Relaxed structures: AlP/In0.0625Al0.9375As on GaAs(001)

Each layer is strained to the substrate's lattice, and an alloy is one quasirandom cell.

A superlattice of the two layers (Al46As24In2P24), relaxed in r2SCAN:
96
Lattice="7.9917 0 0 0 7.9917 0 0 0 32.9904" pbc="T T T"
Al 0 0 0.64
Al 0 3.996 0.649
Al 3.996 0 0.65
Al 3.996 3.996 0.686
P 1.995 0 1.966
P 5.997 0 1.966
P 1.989 3.996 1.982
P 6.003 3.996 1.982
Al 1.995 1.995 3.29
Al 5.997 1.995 3.29
Al 1.995 5.997 3.29
Al 5.997 5.997 3.29
P 0 1.996 4.607
P 3.996 1.997 4.603
P 0 5.996 4.607
P 3.996 5.995 4.603
Al 0 0 5.92
Al 3.996 0 5.919
Al 0 3.996 5.92
Al 3.996 3.996 5.92
P 1.997 0 7.233
P 5.995 0 7.233
P 1.997 3.996 7.237
P 5.994 3.996 7.237
Al 1.995 1.995 8.55
Al 5.996 1.995 8.55
Al 1.995 5.997 8.55
Al 5.996 5.997 8.55
P 0 1.995 9.872
P 3.996 1.989 9.858
P 0 5.997 9.872
P 3.996 6.003 9.858
Al 0 0 11.197
Al 3.996 0 11.188
Al 0 3.996 11.184
Al 3.996 3.996 11.15
P 2.001 0 12.515
P 5.991 0 12.515
P 2.018 3.996 12.475
P 5.974 3.996 12.475
Al 2.016 2.016 13.81
Al 5.976 2.016 13.81
Al 2.016 5.976 13.81
Al 5.976 5.976 13.81
P 0 2.098 15.074
P 0 5.894 15.074
P 3.996 2 15.165
P 3.996 5.992 15.165
In 0 0 16.497
Al 3.996 0 16.493
Al 0 3.996 16.487
Al 3.996 3.996 16.497
As 1.996 3.996 17.921
As 5.996 3.996 17.921
As 2.097 0 18.011
As 5.895 0 18.011
Al 2.011 2.016 19.375
Al 5.981 2.016 19.375
Al 2.011 5.975 19.375
Al 5.981 5.975 19.375
As 0 1.999 20.783
As 3.996 2.009 20.805
As 0 5.993 20.783
As 3.996 5.983 20.805
Al 0 0 22.211
Al 3.996 0 22.214
Al 0 3.996 22.21
Al 3.996 3.996 22.213
As 1.998 0 23.639
As 5.993 0 23.639
As 2.008 3.996 23.62
As 5.983 3.996 23.62
Al 2.015 2.01 25.048
Al 5.977 2.01 25.048
Al 2.015 5.982 25.048
Al 5.977 5.982 25.048
As 0 2.093 26.416
As 0 5.898 26.416
As 3.996 1.996 26.501
As 3.996 5.996 26.501
In 0 0 27.937
Al 3.996 0 27.933
Al 0 3.996 27.929
Al 3.996 3.996 27.927
As 1.999 3.996 29.357
As 5.993 3.996 29.357
As 2.099 0 29.453
As 5.893 0 29.453
Al 2.014 2.019 30.815
Al 5.977 2.019 30.815
Al 2.014 5.972 30.815
Al 5.977 5.972 30.815
As 0 2.002 32.212
As 3.996 2.019 32.25
As 0 5.99 32.212
As 3.996 5.973 32.25
